Relaxed surfaces of ThRu2CSi (Cmcm)

Miller indices refer to the conventional cell with roughly a = 3.9 Å, b = 11.3 Å, c = 7.2 Å. A slab's termination, or an adsorbate's site, needn't be the most stable one. Unless it was free, the lattice is the bulk crystal's, which may come from another functional.

A (100) slab (8 C, 16 Ru, 8 Si and 8 Th atoms), relaxed in RPBE:
40
Lattice="7.2336 0 0 0 11.2724 0 0 0 21.568" pbc="T T F"
C 0 0 7.687
C 3.617 0 7.687
Si 1.808 3.121 7.815
Si 5.425 8.152 7.815
Ru 3.98 1.798 7.922
Ru 6.871 1.798 7.922
Ru 0.363 9.475 7.922
Ru 3.254 9.475 7.922
Th 5.425 4.984 8.034
Th 1.808 6.289 8.034
Th 1.808 0.624 9.662
Th 5.425 10.648 9.662
Si 5.425 2.512 9.831
Ru 0.376 3.776 9.77
Ru 3.24 3.776 9.77
C 0 5.636 9.778
C 3.617 5.636 9.778
Ru 3.993 7.497 9.77
Ru 6.857 7.497 9.77
Si 1.808 8.761 9.831
Si 1.808 3.124 11.737
Si 5.425 8.148 11.737
C 0 0 11.79
C 3.617 0 11.79
Ru 3.993 1.861 11.798
Ru 6.857 1.861 11.798
Ru 0.376 9.412 11.798
Ru 3.24 9.412 11.798
Th 5.425 5.012 11.906
Th 1.808 6.261 11.906
Th 1.808 0.652 13.534
Th 5.425 10.62 13.534
Ru 0.363 3.838 13.646
Ru 3.254 3.838 13.646
Ru 3.98 7.434 13.646
Ru 6.871 7.434 13.646
Si 5.425 2.515 13.753
Si 1.808 8.757 13.753
C 0 5.636 13.881
C 3.617 5.636 13.881

A (100) slab with CH3 added as an adsorbate (9 C, 3 H, 16 Ru, 8 Si and 8 Th atoms), relaxed in RPBE with the first 20 atoms held:
44
Lattice="7.2336 0 0 0 11.2724 0 0 0 21.568" pbc="T T F"
C 0 0 6.437
C 3.617 0 6.437
Si 1.808 3.121 6.565
Si 5.425 8.152 6.565
Ru 3.98 1.798 6.672
Ru 6.871 1.798 6.672
Ru 0.363 9.475 6.672
Ru 3.254 9.475 6.672
Th 5.425 4.984 6.784
Th 1.808 6.289 6.784
Th 1.808 0.624 8.412
Th 5.425 10.648 8.412
Ru 0.376 3.776 8.52
Ru 3.24 3.776 8.52
C 0 5.636 8.528
C 3.617 5.636 8.528
Ru 3.993 7.497 8.52
Ru 6.857 7.497 8.52
Si 5.425 2.512 8.581
Si 1.808 8.761 8.581
C 3.614 -0.001 10.538
Ru 3.997 1.856 10.549
Ru 6.863 1.862 10.546
Si 1.812 3.129 10.481
Si 5.415 8.144 10.498
Ru 0.366 9.402 10.534
C 0.007 11.269 10.521
Th 5.416 5.035 10.641
Th 1.815 6.266 10.624
Ru 3.254 9.409 10.566
Th 1.795 0.68 12.281
Ru 0.36 3.922 12.339
Th 5.454 10.59 12.312
Ru 3.262 3.864 12.362
Si 5.448 2.538 12.481
C 0.011 5.753 12.51
Ru 3.992 7.462 12.522
Ru 6.759 7.53 12.511
Si 1.783 8.787 12.488
C 3.557 5.686 12.573
C 5.562 8.465 14.201
H 4.465 8.251 14.415
H 5.689 9.512 14.598
H 6.089 7.856 14.954

A (100) slab with CH3 added as an adsorbate (9 C, 3 H, 16 Ru, 8 Si and 8 Th atoms), relaxed in RPBE with the first 20 atoms held:
44
Lattice="7.2336 0 0 0 11.2724 0 0 0 21.568" pbc="T T F"
C 0 0 6.437
C 3.617 0 6.437
Si 1.808 3.121 6.565
Si 5.425 8.152 6.565
Ru 3.98 1.798 6.672
Ru 6.871 1.798 6.672
Ru 0.363 9.475 6.672
Ru 3.254 9.475 6.672
Th 5.425 4.984 6.784
Th 1.808 6.289 6.784
Th 1.808 0.624 8.412
Th 5.425 10.648 8.412
Ru 0.376 3.776 8.52
Ru 3.24 3.776 8.52
C 0 5.636 8.528
C 3.617 5.636 8.528
Ru 3.993 7.497 8.52
Ru 6.857 7.497 8.52
Si 5.425 2.512 8.581
Si 1.808 8.761 8.581
Ru 4.011 1.855 10.546
Ru 6.877 1.863 10.546
Si 1.83 3.128 10.48
Si 5.422 8.145 10.492
Ru 0.37 9.398 10.533
C 0.014 11.266 10.51
C 3.619 0.003 10.555
Th 5.4 5.027 10.642
Th 1.808 6.27 10.638
Ru 3.26 9.414 10.573
Th 1.789 0.675 12.284
Ru 0.373 3.924 12.331
Th 5.479 10.59 12.333
Ru 3.268 3.799 12.4
Ru 3.923 7.393 12.425
Si 5.476 2.526 12.484
C 7.215 5.749 12.492
Ru 6.734 7.534 12.513
Si 1.77 8.805 12.487
C 3.545 5.611 12.624
C 5.882 8.751 14.241
H 4.782 8.92 14.383
H 6.401 9.688 14.582
H 6.144 8.018 15.02
